Relaxed structures: amorphous SiO2/HfO2 with an oxide layer of 75% Ba and 25% Mo

Each slab has the added oxide between SiO2 below and HfO2 above. Learned potentials melted, quenched and relaxed it. DFT then relaxed only its middle, for up to 12 steps.

A slab (Ba6Hf24Mo2O108Si24), relaxed in r2SCAN:
164
Lattice="10.5 0 0 0 10.5 0 0 0 30" pbc="T T F"
O 2.996 5.014 5.037
O 5.366 3.873 5.438
O 5.246 6.572 5.377
Si 4.455 5.193 5.74
O 0.257 4.085 6.001
O 7.318 8.254 5.972
Si 1.819 4.564 6.104
O 7.016 1.911 6.176
O 10.146 8.079 6.326
Si 5.887 7.631 6.462
O 3.101 0.407 6.558
O 2.465 3.141 6.625
Si 5.922 2.995 6.698
O 4.772 8.794 6.715
O 1.563 6.036 6.768
Si 8.675 8.676 6.81
O 8.685 10.321 6.859
O 2.119 8.527 7.144
Si 8.118 1.306 7.21
Si 0.922 7.451 7.207
Si 3.167 1.871 7.306
O 9.255 2.443 7.321
Si 3.418 9.474 7.291
O 4.248 5.209 7.397
O 4.739 2.2 7.454
Si 10.026 3.853 7.455
O 6.521 4.073 7.789
O 6.17 6.789 7.836
O 9.201 5.213 7.855
O 8.483 7.932 8.235
Si 5.619 5.339 8.308
O 7.323 1.287 8.625
O 0.644 3.569 8.608
O 0.328 7.123 8.7
O 2.486 1.594 8.761
Si 9.276 6.598 8.754
O 3.622 9.763 8.894
O 10.014 1.184 9.643
Si 3.206 0.568 9.844
Si 8.383 1.487 9.883
Si 10.43 2.783 9.934
O 5.281 5.387 9.857
O 8.757 3.076 10.198
O 8.721 6.226 10.179
O 4.524 1.449 10.352
O 2.366 0.02 11.067
O 7.83 0.652 11.136
O 7.491 8.396 11.11
O 0.592 3.07 11.379
O 1.503 5.599 11.411
Ba 2.69 7.732 11.38
O 3.067 3.347 11.485
Si 5.431 5.25 11.489
Si 8.021 6.897 11.459
Si 4.41 2.483 11.596
O 5.619 3.59 11.725
O 6.88 5.864 11.897
Si 1.738 4.18 11.98
Si 7.38 9.786 11.952
O 4.295 5.983 12.284
O 5.864 10.015 12.372
O 9.14 6.974 12.591
O 4.353 1.625 12.97
O 8.406 9.689 13.182
Ba 1.799 1.01 13.401
Ba 7.815 2.75 13.384
Si 5.139 0.283 13.667
O 1.76 3.991 13.651
Si 9.236 6.498 14.122
O 4.008 9.71 14.084
O 0.259 6.018 14.302
O 0.675 9.242 14.253
O 9.668 1.037 14.386
O 8.177 5.341 14.473
O 6.228 0.985 14.586
Mo 9.549 9.601 14.714
Si 0.918 4.685 14.972
O 8.936 7.847 14.998
O 10.337 3.544 15.381
O 3.207 1.284 15.751
O 7.884 2.888 16.039
Ba 3.814 8.153 15.99
Ba 4.054 3.679 16.169
O 1.944 5.15 16.169
Hf 9.609 1.822 16.328
O 9.471 10.108 16.402
Hf 8.121 4.848 16.485
O 6.335 5.707 16.852
O 9.79 5.742 16.946
O 6.472 9.011 16.86
Si 2.404 0.818 17.034
O 1.037 1.753 17.05
O 2.062 9.726 17.268
Ba 6.474 1.876 18.105
O 9.003 1.468 18.193
O 3.054 1.477 18.398
O 7.687 4.253 18.441
Hf 0.681 5.643 18.371
Mo 6.208 9.008 18.546
O 4.825 10.232 18.509
O 10.257 3.827 18.649
O 4.962 4.017 18.598
O 4.901 7.463 18.55
O 10.171 7.522 18.646
Hf 6.22 5.633 18.907
O 2.181 7.114 18.922
O 2.229 4.232 19.03
Hf 1.015 8.985 18.966
Hf 1.125 2.386 19.137
O 7.307 7.506 19.091
O 0.533 0.386 19.26
O 7.465 10.05 19.33
Hf 9.103 0.629 20.076
Hf 3.736 0.484 20.211
Hf 3.789 3.725 20.201
Hf 8.789 3.845 20.165
Hf 8.949 7.228 20.241
Hf 3.715 7.566 20.202
O 2.503 9.278 20.298
O 7.775 2.167 20.382
O 7.642 5.553 20.534
O 10.303 5.679 20.476
O 5.001 2.064 20.596
O 4.698 5.688 20.585
O 9.963 9.085 20.625
O 2.473 2.13 20.653
O 10.283 2.305 20.707
O 5.04 9.104 20.686
O 3.826 0.422 22.32
O 9.077 0.422 22.309
O 3.827 3.9 22.318
O 9.078 3.899 22.31
O 3.839 7.41 22.315
O 9.09 7.41 22.305
O 1.107 0.412 22.515
O 6.355 0.412 22.514
O 1.107 3.905 22.516
O 6.356 3.905 22.514
O 1.117 7.409 22.506
O 6.366 7.409 22.503
Hf 5.239 2.159 22.806
Hf 10.49 2.158 22.799
Hf 0.003 5.657 22.792
Hf 5.251 5.658 22.797
Hf 0.003 9.159 22.79
Hf 5.25 9.16 22.798
Hf 2.58 0.41 23.906
Hf 7.834 0.411 23.898
Hf 2.582 3.905 23.905
Hf 7.834 3.905 23.898
Hf 2.588 7.407 23.899
Hf 7.84 7.408 23.89
O 1.433 2.158 24.328
O 3.877 2.161 24.287
O 6.685 2.16 24.327
O 9.127 2.16 24.278
O 1.444 5.661 24.323
O 3.885 5.658 24.269
O 6.695 5.663 24.319
O 9.135 5.657 24.261
O 1.443 9.155 24.322
O 3.884 9.161 24.27
O 6.696 9.156 24.32
O 9.135 9.162 24.259

A slab (Ba6Hf24Mo2O108Si24), relaxed in r2SCAN:
164
Lattice="10.5 0 0 0 10.5 0 0 0 30" pbc="T T F"
O 10.183 8.895 5.168
O 0.717 1.18 5.391
O 9.416 6.224 5.439
O 10.373 3.712 5.517
O 7.665 4.291 5.789
O 4.187 0.811 5.886
O 5.076 3.48 5.931
Si 9.2 7.764 5.934
Si 0.645 10.102 5.863
O 7.568 8.087 5.988
O 2.205 9.547 6.019
O 2.51 2.918 6.068
Si 9.216 4.729 6.093
Si 0.905 2.618 6.194
O 4.89 8.663 6.341
Si 3.995 2.358 6.46
Si 6.223 4.49 6.537
O 5.842 6.102 6.498
Si 3.746 9.859 6.559
Si 6.169 7.696 6.797
O 10.27 10.38 7.197
O 9.73 7.758 7.469
O 9.373 4.705 7.723
O 0.59 2.769 7.814
O 4.166 2.169 8.08
O 6.368 3.982 8.065
Si 9.988 9.17 8.21
O 3.679 10.112 8.18
O 6.127 0.39 8.361
O 6.428 7.874 8.42
Si 10.389 3.931 8.736
Si 4.596 0.791 8.842
O 0.977 9.071 8.831
O 8.571 9.499 8.887
O 0.984 4.931 9.384
Si 7.39 10.494 9.374
O 8.224 1.362 9.518
Si 6.284 4.359 9.601
O 7.056 5.754 9.807
Si 6.622 7.31 9.899
O 9.571 3.431 10.034
O 4.782 4.474 10.113
O 4.45 1.127 10.42
Si 1.143 8.709 10.39
Si 8.388 2.499 10.6
O 7.038 3.388 10.639
O 0.716 7.172 10.722
O 5.214 7.485 10.699
O 7.854 7.789 10.834
O 6.9 9.945 10.812
Si 1.231 5.603 10.863
O 2.625 9.043 10.922
O 2.813 5.677 11.15
O 0.148 9.764 11.158
Si 4.019 4.698 11.511
Si 4.331 1.626 11.998
O 3.597 3.201 12.047
O 8.672 2.08 12.112
O 0.53 4.859 12.07
Ba 8.751 5.734 12.15
Si 7.595 8.966 12.075
Si 5.079 7.348 12.316
Si 2.829 9.416 12.492
O 3.254 0.487 12.634
O 4.902 5.694 12.561
O 9.152 8.512 12.761
Si 10.404 9.563 12.77
O 5.597 1.767 12.89
O 6.471 7.97 12.914
O 3.939 8.311 12.988
O 7.507 10.273 13.117
O 1.412 9.163 13.29
Si 8.415 1.081 13.398
O 9.976 0.444 13.519
Ba 1.353 2.915 14.194
O 7.847 5.379 14.437
O 7.949 1.842 14.685
Ba 5.853 3.545 14.862
Ba 5.948 9.742 15.371
O 3.564 2.703 15.46
O 10.301 4.506 15.695
Mo 8.805 5.457 15.929
O 9.576 7.087 16.033
O 2.731 7.306 16.22
O 4.76 5.564 16.519
O 1.152 1.86 16.579
O 8.026 9.532 16.745
O 4.141 0.078 16.926
O 8.01 3.979 16.914
Ba 9.031 1.463 17.029
Hf 3.026 1.718 17.052
O 7.631 6.298 17.279
Mo 3.93 6.853 17.331
O 5.131 8.204 17.548
Hf 8.628 8.02 17.734
Ba 1.009 4.34 18.31
O 3.398 3.041 18.599
O 9.594 5.845 18.84
O 3.227 5.857 18.825
O 10.335 8.268 18.774
O 6.094 0.416 18.895
Hf 7.884 4.723 18.858
O 2.714 8.416 18.885
Hf 4.451 9.809 18.9
O 2.699 0.526 18.996
O 10.175 0.498 19.041
O 6.082 5.767 19.146
O 9.117 3.14 19.335
O 6.415 3.258 19.34
Hf 1.122 9.661 19.476
Hf 4.669 4.329 19.581
O 7.887 8.031 19.71
O 4.746 8.243 20.348
O 1.158 2.921 20.412
Hf 6.222 1.567 20.49
Hf 9.924 1.773 20.526
Hf 9.95 6.974 20.473
Hf 2.802 1.865 20.585
Hf 2.817 7.135 20.552
Hf 6.374 7.105 20.585
O 1.13 5.825 20.846
O 4.501 0.41 20.944
O 8.056 0.888 21.033
O 4.492 2.975 20.993
O 8.1 5.755 21.004
O 1.103 8.31 20.959
O 1.165 0.467 21.103
O 4.442 5.744 21.086
O 2.821 1.69 22.677
O 6.32 1.687 22.677
O 9.827 1.692 22.679
O 2.82 6.939 22.675
O 6.324 6.936 22.673
O 9.831 6.941 22.676
O 2.818 4.412 22.874
O 6.32 4.409 22.87
O 9.821 4.412 22.87
O 2.822 9.662 22.877
O 6.321 9.659 22.871
O 9.823 9.662 22.875
Hf 1.072 0.277 23.163
Hf 4.571 0.275 23.162
Hf 8.071 0.274 23.162
Hf 1.07 5.529 23.159
Hf 4.569 5.524 23.155
Hf 8.07 5.524 23.158
Hf 2.817 2.939 24.262
Hf 6.318 2.938 24.262
Hf 9.821 2.941 24.262
Hf 2.822 8.188 24.262
Hf 6.321 8.186 24.26
Hf 9.824 8.19 24.264
O 1.071 1.647 24.635
O 4.569 1.642 24.635
O 8.067 1.643 24.633
O 1.071 6.895 24.636
O 4.572 6.891 24.629
O 8.072 6.893 24.629
O 1.067 4.09 24.689
O 4.569 4.084 24.683
O 8.069 4.085 24.685
O 1.073 9.338 24.692
O 4.573 9.332 24.687
O 8.069 9.334 24.688

A slab (Ba6Hf24Mo2O108Si24), relaxed in r2SCAN:
164
Lattice="10.5 0 0 0 10.5 0 0 0 30" pbc="T T F"
O 1.71 0.561 5.179
O 2.025 3.406 5.306
O 8.828 3.955 5.617
O 2.77 6.049 5.569
O 9.518 6.581 5.559
O 4.935 7.755 5.682
O 2.35 8.626 5.687
O 10.242 9.147 5.653
Si 1.447 2 5.9
O 10.325 1.927 6.022
Si 1.227 9.735 6.022
O 7.623 1.511 6.127
Si 3.375 7.465 6.137
O 7.717 8.217 6.233
Si 2.111 4.739 6.282
Si 9.323 7.994 6.341
Si 8.882 2.516 6.394
Si 9.522 5.212 6.401
Si 6.15 8.318 6.653
O 5.924 9.937 6.746
O 0.576 4.932 6.781
Si 6.875 0.625 7.293
O 2.175 1.933 7.357
O 3.033 4.495 7.578
O 1.116 10.161 7.612
O 8.635 5.38 7.769
O 3.365 7.484 7.762
O 9.944 7.774 7.847
O 8.842 2.826 7.992
O 5.944 7.46 8.033
O 8.086 10.448 8.139
O 5.98 1.523 8.286
Si 1.67 0.915 8.509
Si 8.258 4.146 8.744
Si 4.543 7.228 8.852
O 6.67 3.954 8.967
Si 3.212 4.515 9.142
O 4.193 3.269 9.294
Si 5.663 2.67 9.351
Si 10.181 8.114 9.44
Si 8.908 0.362 9.475
O 2.961 0.548 9.469
O 0.66 1.744 9.476
O 4.083 5.804 9.58
O 10.045 9.791 9.681
O 1.836 4.183 9.951
O 1.061 7.628 9.959
O 9.017 4.406 10.117
O 4.632 8.227 10.082
O 8.9 7.67 10.427
O 8.098 1.213 10.454
Si 1.236 2.812 10.637
O 5.232 1.773 10.736
Si 3.624 1.093 10.892
Ba 6.292 9.773 11.254
O 2.546 2.208 11.406
O 10.494 2.918 11.608
Si 9.206 3.942 11.678
Ba 2.663 8.062 11.736
Si 8.821 7.933 12.042
O 3.883 10.465 11.967
O 7.838 3.497 12.305
O 9.967 5.16 12.451
O 8.496 9.414 12.511
O 7.536 7.043 12.615
O 10.272 7.608 12.775
Ba 5.534 3.767 12.999
Si 0.26 6.153 13.427
O 1.832 6.204 13.609
O 0.28 1.22 13.748
O 5.144 6.846 13.815
Si 6.748 6.843 14.046
O 7.268 5.316 14.524
O 2.85 8.423 14.645
O 1.594 3.47 14.795
O 9.341 3.561 14.838
O 9.885 6.126 14.849
Ba 9.783 9.3 14.822
O 4.154 2.476 14.978
O 3.884 4.987 15.045
Mo 0.164 2.202 15.122
Si 8.747 5.02 15.224
O 7.26 7.838 15.208
Mo 3.502 6.918 15.287
Si 3.094 3.592 15.434
Ba 3.929 0.114 15.907
O 9.384 1.172 15.989
O 1.446 1.322 16.233
O 4.721 7.592 16.382
O 6.498 10.447 16.452
O 2.295 6.415 16.564
O 8.374 5.131 16.79
O 2.92 3.642 17.078
Hf 6.927 8.449 17.151
O 8.751 9.157 17.154
Hf 8.057 0.625 17.49
O 0.313 3.601 17.466
Ba 5.626 4.578 17.631
O 7.955 2.551 17.961
Hf 1.537 2.009 18.146
Hf 1.749 5.098 18.13
O 3.153 0.883 18.419
Hf 8.992 4.184 18.381
O 6.625 7.023 18.484
O 10.475 0.958 18.853
O 7.011 10.002 18.882
O 0.017 5.758 18.96
O 3.471 5.701 19.184
O 7.409 4.721 19.403
O 1.914 3.563 19.55
O 3.433 9.062 20.011
O 0.55 8.621 20.124
O 4.376 2.641 20.159
Hf 3.713 0.574 20.325
Hf 7.088 6.401 20.461
O 8.435 7.964 20.483
Hf 0.099 10.43 20.539
Hf 3.491 4.184 20.743
Hf 10.399 6.861 20.706
Hf 3.79 7.313 20.689
O 5.697 7.973 20.819
Hf 7.072 9.525 20.77
O 5.453 0.218 21.218
O 8.75 0.173 21.203
O 1.872 0.617 21.163
O 5.12 5.517 21.159
O 1.908 6.009 21.207
O 8.886 5.646 21.264
O 0.071 1.829 22.844
O 0.076 7.075 22.841
O 3.586 7.074 22.846
O 7.093 7.08 22.849
O 3.577 1.825 22.85
O 7.078 1.833 22.856
O 0.081 4.547 23.042
O 3.582 4.546 23.046
O 0.079 9.801 23.035
O 3.584 9.798 23.038
O 7.082 9.802 23.045
O 7.081 4.553 23.052
Hf 1.83 0.414 23.323
Hf 5.333 0.417 23.336
Hf 8.83 0.421 23.33
Hf 1.831 5.66 23.328
Hf 5.333 5.665 23.335
Hf 8.835 5.668 23.331
Hf 0.078 3.076 24.434
Hf 3.578 3.075 24.438
Hf 7.079 3.082 24.442
Hf 0.082 8.329 24.424
Hf 3.584 8.328 24.428
Hf 7.088 8.33 24.434
O 1.823 1.78 24.799
O 5.325 1.783 24.812
O 8.831 1.787 24.808
O 1.832 7.032 24.794
O 5.337 7.033 24.805
O 8.842 7.037 24.806
O 1.833 9.474 24.849
O 1.829 4.223 24.862
O 5.326 4.226 24.866
O 8.832 4.231 24.863
O 5.332 9.474 24.858
O 8.835 9.48 24.856

A slab (Ba6Hf24Mo2O108Si24), relaxed in r2SCAN:
164
Lattice="10.5 0 0 0 10.5 0 0 0 30" pbc="T T F"
O 8.546 9.016 5.111
O 9.991 1.163 5.308
O 8.214 6.169 5.341
O 1.482 3.083 5.736
O 9.409 3.753 5.753
O 6.736 4.058 5.937
Si 7.879 7.685 5.874
Si 9.007 10.452 5.862
O 2.165 5.665 6.02
O 6.249 7.796 6.03
O 7.59 0.715 6.079
Si 10.462 2.546 6.097
Si 8.198 4.75 6.184
O 3.49 7.952 6.323
O 4.088 3.887 6.357
Si 2.477 4.132 6.504
O 5.176 10.099 6.546
Si 4.969 8.501 6.768
Si 2.273 7.023 6.918
Si 5.566 3.624 6.985
O 0.841 7.789 6.967
Si 6.334 0.602 7.098
O 9.816 9.944 7.188
O 5.664 2.043 7.298
O 8.616 7.689 7.312
O 10.492 2.224 7.68
Si 10.016 8.405 7.688
O 8.33 4.993 7.8
O 2.137 4.033 8.089
O 5.89 4.426 8.384
O 2.608 6.528 8.443
O 4.992 8.235 8.357
O 6.987 0.029 8.463
Si 7.31 4.896 9.064
Si 0.03 1.722 9.186
Si 2.593 5.104 9.264
O 10.133 8.245 9.269
O 1.215 0.641 9.414
O 9.127 1.031 9.498
O 2.628 8.941 9.58
Si 7.742 0.334 9.832
O 7.74 3.523 9.821
Si 4.249 8.472 9.824
O 3.955 4.45 9.881
O 7.416 6.157 10.054
O 0.172 2.879 10.294
O 4.872 9.945 10.348
Si 1.716 9.972 10.403
O 1.68 5.249 10.6
O 4.052 1.95 10.733
Si 9.575 8.663 10.708
O 8.194 9.527 10.679
O 6.941 1.272 10.907
O 4.398 7.371 10.926
Si 4.291 3.49 11.127
O 9.481 5.107 11.126
Si 7.254 2.854 11.185
O 0.397 9.45 11.29
Si 4.19 0.473 11.374
Si 9.981 3.658 11.529
Si 8.274 6.138 11.498
O 2.632 0 11.652
O 5.856 3.551 11.653
O 9.189 7.499 11.714
O 8.639 2.829 12.098
Si 1.914 4.938 12.211
O 3.328 4.035 12.326
O 0.687 3.851 12.624
O 7.38 5.8 12.718
O 4.911 0.496 12.824
O 2.03 6.186 13.155
Ba 4.997 6.258 13.266
Ba 7.982 0.27 13.646
Ba 1.447 8.708 13.804
Si 4.289 0.016 14.28
O 4.238 8.868 14.358
O 2.914 0.683 14.69
O 7.203 8.448 14.721
O 10.105 10.137 14.817
O 8.425 2.468 14.983
O 5.685 3.634 15.049
Ba 0.63 2.07 15.098
O 5.52 0.207 15.345
Mo 5.826 8.675 15.759
Mo 7.222 3.465 15.899
O 5.154 7.12 16.032
O 7.836 5.005 16.335
Ba 4.123 2.009 17.013
Ba 9.244 9.349 17.202
O 1.605 2.356 17.277
O 6.543 9.218 17.301
O 6.801 2.48 17.35
O 0.149 0.332 18.966
O 0.213 7.702 19.022
O 7.963 0.529 19.149
O 5.437 0.681 19.101
O 5.477 4.143 19.111
O 0.243 4.255 19.108
O 7.982 7.66 19.134
O 2.707 0.568 19.171
Hf 1.419 2.459 19.232
O 2.729 4.192 19.155
O 2.689 7.642 19.215
O 5.492 7.569 19.2
O 7.958 4.158 19.282
Hf 6.722 2.395 19.497
Hf 6.582 9.373 19.504
Hf 1.419 5.902 19.562
Hf 6.649 5.857 19.571
Hf 1.445 9.362 19.632
Hf 9.334 0.584 20.647
Hf 4.06 0.677 20.689
O 10.431 2.313 20.681
Hf 4.076 4.104 20.675
Hf 9.375 4.117 20.665
Hf 4.092 7.608 20.693
Hf 9.301 7.639 20.68
O 5.24 2.394 20.927
O 5.171 9.398 20.928
O 5.219 5.844 20.995
O 10.473 5.935 20.952
O 10.482 9.345 21.027
O 7.969 2.325 21.131
O 2.693 2.39 21.066
O 2.682 5.877 21.145
O 7.936 5.935 21.147
O 7.915 9.349 21.127
O 2.701 9.383 21.19
O 3.842 0.621 22.813
O 9.094 0.623 22.822
O 3.841 4.125 22.814
O 9.091 4.126 22.822
O 3.843 7.624 22.813
O 9.094 7.622 22.82
O 1.315 0.628 23.012
O 6.567 0.63 23.012
O 1.313 4.128 23.01
O 6.566 4.129 23.013
O 1.316 7.627 23.012
O 6.567 7.629 23.014
Hf 2.429 2.379 23.297
Hf 7.681 2.379 23.304
Hf 2.43 5.878 23.298
Hf 7.681 5.879 23.306
Hf 2.431 9.378 23.298
Hf 7.682 9.379 23.305
Hf 5.094 0.627 24.398
Hf 10.346 0.627 24.405
Hf 5.094 4.128 24.399
Hf 10.346 4.127 24.404
Hf 5.094 7.628 24.399
Hf 10.346 7.627 24.404
O 0.992 2.379 24.826
O 3.799 2.376 24.768
O 6.24 2.378 24.826
O 9.051 2.379 24.777
O 0.994 5.877 24.824
O 3.801 5.879 24.769
O 6.241 5.878 24.827
O 9.052 5.879 24.78
O 0.993 9.379 24.824
O 3.801 9.376 24.771
O 6.241 9.38 24.826
O 9.053 9.375 24.779

A slab (Ba6Hf24Mo2O108Si24), relaxed in r2SCAN:
164
Lattice="10.5 0 0 0 10.5 0 0 0 30" pbc="T T F"
O 1.194 2.421 5.163
O 9.444 0.815 5.522
O 1.853 4.984 5.545
O 3.773 2.955 5.588
O 1.628 7.661 5.64
O 5.391 8.342 5.796
O 7.312 9.922 5.821
O 5.031 0.62 5.937
Si 2.246 3.444 5.88
O 3.962 6.274 5.867
O 1.341 10.381 5.941
Si 0.433 1.247 5.984
O 9.752 8.802 6.111
Si 2.404 6.354 6.235
O 6.418 5.698 6.368
Si 0.856 8.887 6.379
Si 5.823 9.786 6.41
Si 8.786 10.09 6.374
Si 4.861 2.137 6.495
O 6.269 3.005 6.507
Si 5.295 6.881 6.51
Si 6.443 4.4 7.36
O 0.125 1.775 7.488
O 2.088 3.343 7.479
O 2.34 6.485 7.864
O 4.353 1.982 8.046
O 1.108 8.76 7.976
O 5.719 9.681 8.039
O 8.699 10.322 7.989
O 5.27 7.155 8.112
O 5.158 4.375 8.355
O 7.704 4.504 8.391
Si 0.986 2.712 8.468
O 10.217 6.434 8.592
Si 1.553 7.498 8.878
Si 9.369 5.13 9.01
Si 5.941 8.342 8.968
O 0.121 3.906 9.115
Si 4.763 3.046 9.197
O 7.581 8.362 9.266
Si 8.47 9.746 9.441
O 1.146 1.665 9.717
O 6.106 2.536 9.968
O 9.966 9.88 10.135
O 7.472 0.259 10.191
O 3.557 3.224 10.235
O 1.887 7.495 10.368
O 5.276 8.305 10.459
Si 0.732 0.329 10.569
O 8.872 5.327 10.57
O 2.186 10.105 10.838
Si 6.701 1.431 10.943
O 5.466 0.761 11.78
Si 3.267 3.448 11.836
O 7.752 2.024 12.048
Si 8.389 6.002 11.987
O 8.041 7.631 11.969
Si 4.897 8.124 12.012
O 0.562 0.798 12.106
Ba 10.311 3.325 12.128
O 2.061 4.446 12.061
O 7.017 5.225 12.376
O 3.552 8.876 12.423
O 2.839 1.968 12.478
O 4.678 3.957 12.466
O 4.878 6.632 12.603
Mo 2.504 0.093 12.663
Ba 1.523 6.866 12.723
O 8.437 10.147 12.89
O 9.559 5.725 13.035
O 6.052 9.048 12.989
Si 5.554 5.173 13.108
Si 7.814 8.682 13.193
Si 5.491 0.18 13.289
Si 8.115 1.165 13.432
O 1.553 9.872 13.863
O 4.064 0.299 13.957
O 6.624 0.935 14.171
O 9.169 1.973 14.254
O 8.147 8.18 14.625
O 5.726 4.93 14.664
O 2.596 5.696 14.823
Ba 8.04 5.788 15.642
O 0.148 5.175 16.025
Ba 5.399 2.793 16.277
Mo 1.834 5.56 16.366
Ba 9.835 9.168 16.669
Ba 9.903 2.397 16.756
O 7.948 0.545 17.139
O 2.549 4.073 17.118
O 2.027 7.199 17.084
O 1.167 0.496 17.285
O 7.593 3.771 17.292
O 8.309 7.352 17.597
Hf 7.225 0.435 18.905
O 3.316 2.104 18.94
O 5.967 2.184 18.887
O 6.049 9.179 18.936
O 3.296 9.271 18.944
Hf 2.003 0.434 18.986
O 0.803 2.524 19.008
O 1.009 5.639 18.982
O 3.578 5.711 18.991
O 0.783 8.906 18.982
Hf 7.339 3.767 19.243
O 6.484 5.707 19.169
Hf 2.348 7.459 19.221
Hf 2.38 3.948 19.277
Hf 7.417 7.634 19.262
O 8.493 1.901 19.625
O 8.553 9.549 19.58
O 9.071 4.239 20.191
Hf 4.938 5.726 20.546
O 9.028 7.228 20.476
Hf 4.735 9.27 20.545
Hf 4.715 2.081 20.573
Hf 10.157 2.394 20.565
Hf 10.339 5.717 20.585
Hf 10.166 9.019 20.569
O 3.727 7.472 20.739
O 0.599 0.464 20.77
O 3.74 3.922 20.761
O 3.568 0.433 20.857
O 6.168 0.462 20.973
O 6.229 3.877 21.024
O 1.07 7.422 21.028
O 1.03 3.981 21.07
O 6.209 7.49 21.058
O 5.065 2.2 22.686
O 10.315 2.201 22.685
O 5.064 5.703 22.685
O 10.314 5.703 22.683
O 5.064 9.2 22.684
O 10.314 9.203 22.683
O 2.343 2.194 22.881
O 7.592 2.195 22.882
O 2.342 5.693 22.88
O 7.593 5.693 22.883
O 2.342 9.194 22.88
O 7.592 9.194 22.88
Hf 1.229 0.444 23.169
Hf 6.479 0.443 23.168
Hf 1.23 3.944 23.169
Hf 6.48 3.946 23.17
Hf 1.23 7.444 23.167
Hf 6.48 7.444 23.169
Hf 3.815 2.193 24.271
Hf 9.066 2.195 24.27
Hf 3.815 5.693 24.27
Hf 9.066 5.694 24.269
Hf 3.815 9.193 24.269
Hf 9.065 9.194 24.269
O 5.111 0.446 24.641
O 10.361 0.449 24.642
O 5.11 3.948 24.642
O 10.361 3.949 24.639
O 5.111 7.449 24.642
O 10.361 7.449 24.64
O 2.67 0.443 24.695
O 7.92 0.444 24.693
O 2.669 3.943 24.695
O 7.92 3.944 24.697
O 2.67 7.443 24.693
O 7.921 7.444 24.694

A slab (Ba6Hf24Mo2O108Si24), relaxed in r2SCAN:
164
Lattice="10.5 0 0 0 10.5 0 0 0 30" pbc="T T F"
O 4.05 3.231 5.262
O 6.595 4.036 5.335
O 1.349 4.02 5.514
O 7.47 6.649 5.525
O 6.12 1.372 5.671
O 3.249 5.728 5.745
O 5.039 7.69 5.68
Si 5.555 2.891 5.847
O 9.084 4.483 5.933
O 6.96 9.418 5.882
Si 2.902 4.169 5.995
Si 7.578 5.099 6.099
Si 6.583 7.89 6.161
O 8.576 0.774 6.353
Si 0.034 3.964 6.499
Si 3.808 7.034 6.509
Si 7.029 0.372 6.608
O 2.605 8.134 6.619
O 0.008 2.388 6.887
O 0.534 10.145 6.851
Si 9.966 0.881 7.163
O 5.448 2.96 7.453
Si 1.488 8.949 7.504
O 2.979 3.756 7.586
O 6.995 5.216 7.634
O 0.316 5.029 7.69
O 6.71 7.757 7.786
O 4.504 6.445 7.883
O 0.514 7.755 8.06
O 6.599 0.377 8.232
Si 4.164 3.02 8.41
Si 6.077 6.374 8.352
O 2.411 9.719 8.59
O 9.461 0.794 8.693
Si 0.559 6.25 8.701
O 3.743 1.508 8.818
Si 2.524 0.588 9.411
O 1.12 1.351 9.608
O 9.71 6.051 9.617
O 1.784 6.237 9.778
Si 6.852 0.295 9.882
O 4.485 3.672 9.895
O 6.205 6.569 9.924
Si 9.939 0.67 10.248
O 6.101 1.659 10.444
O 6.227 9.329 10.441
O 8.268 0.484 10.624
O 3.089 0.188 10.853
Si 6.724 7.824 10.868
O 8.346 7.907 10.863
O 0.013 9.807 11.013
Si 5.402 2.958 11.082
Si 9.344 6.65 11.07
Ba 1.856 3.354 11.411
Si 1.832 6.744 11.411
O 2.662 8.151 11.594
O 10.268 1.56 11.715
O 6.311 4.138 11.736
O 0.235 7.024 11.802
O 8.502 5.548 11.954
Si 2.892 9.668 12.079
O 2.419 5.542 12.218
O 4.436 2.287 12.258
O 6.344 7.037 12.275
Si 0.116 0.053 12.502
Si 6.934 5.494 12.537
O 4.275 10.007 12.894
O 1.656 10.237 12.982
Si 4.805 1.014 13.292
Ba 8.389 2.456 13.614
O 9.651 10.462 13.748
O 6.276 1.011 13.826
O 1.281 2.482 13.874
O 6.964 5.176 14.084
O 3.822 1.276 14.622
O 3.433 4.043 14.85
Mo 2.566 2.574 15.039
O 1.116 7.439 15.044
O 4.021 7.507 15.29
Ba 8.958 7.042 15.361
O 9.811 3.628 15.564
Mo 2.475 7.44 16.128
Ba 5.423 9.93 16.123
Ba 5.298 5.209 16.241
Ba 10.198 0.389 16.284
O 7.896 9.049 16.62
O 2.068 2.118 16.669
O 7.86 2.347 16.706
Si 8.765 3.725 16.746
O 7.962 5.17 16.795
O 2.556 5.747 16.782
O 2.424 9.157 16.766
O 6.456 0.316 18.385
O 9.185 3.682 18.379
O 6.458 7.21 18.364
O 1.254 7.372 18.444
O 3.752 0.346 18.528
O 1.202 0.361 18.54
O 3.827 3.847 18.5
O 9.013 7.274 18.532
O 3.759 7.41 18.49
O 8.998 0.325 18.555
O 1.319 3.84 18.623
O 6.577 3.844 18.614
Hf 7.744 9.012 18.635
Hf 7.618 1.984 18.812
Hf 2.421 2.099 18.884
Hf 2.413 5.563 18.878
Hf 7.665 5.63 18.89
Hf 2.424 9.137 18.89
Hf 5.101 0.29 20.04
Hf 5.093 7.339 20.021
Hf 10.354 7.358 20.043
Hf 10.318 0.323 20.097
Hf 5.109 3.822 20.072
Hf 10.382 3.813 20.088
O 6.223 9.042 20.132
O 6.184 2.02 20.28
O 0.942 5.62 20.314
O 6.196 5.619 20.333
O 0.972 9.083 20.327
O 0.971 2.068 20.35
O 3.672 2.101 20.503
O 8.916 2.11 20.471
O 8.936 5.486 20.476
O 3.679 5.586 20.488
O 3.701 9.093 20.515
O 8.947 9.063 20.457
O 4.827 0.327 22.183
O 10.075 0.328 22.176
O 4.824 3.824 22.184
O 10.074 3.825 22.178
O 4.822 7.322 22.177
O 10.071 7.323 22.172
O 2.297 0.327 22.377
O 7.544 0.323 22.374
O 2.294 3.825 22.378
O 7.543 3.822 22.376
O 2.291 7.325 22.367
O 7.542 7.324 22.366
Hf 3.411 2.076 22.668
Hf 8.66 2.074 22.661
Hf 3.408 5.576 22.661
Hf 8.658 5.574 22.655
Hf 3.408 9.074 22.659
Hf 8.658 9.073 22.653
Hf 0.821 0.323 23.764
Hf 6.072 0.321 23.768
Hf 0.819 3.824 23.767
Hf 6.072 3.823 23.769
Hf 0.819 7.324 23.759
Hf 6.071 7.322 23.761
O 4.774 2.077 24.147
O 10.022 2.076 24.138
O 4.772 5.577 24.139
O 10.021 5.579 24.134
O 4.774 9.072 24.134
O 10.023 9.075 24.129
O 1.965 2.075 24.191
O 7.216 2.071 24.187
O 1.964 5.577 24.185
O 7.216 5.575 24.183
O 1.966 9.071 24.183
O 7.217 9.07 24.183
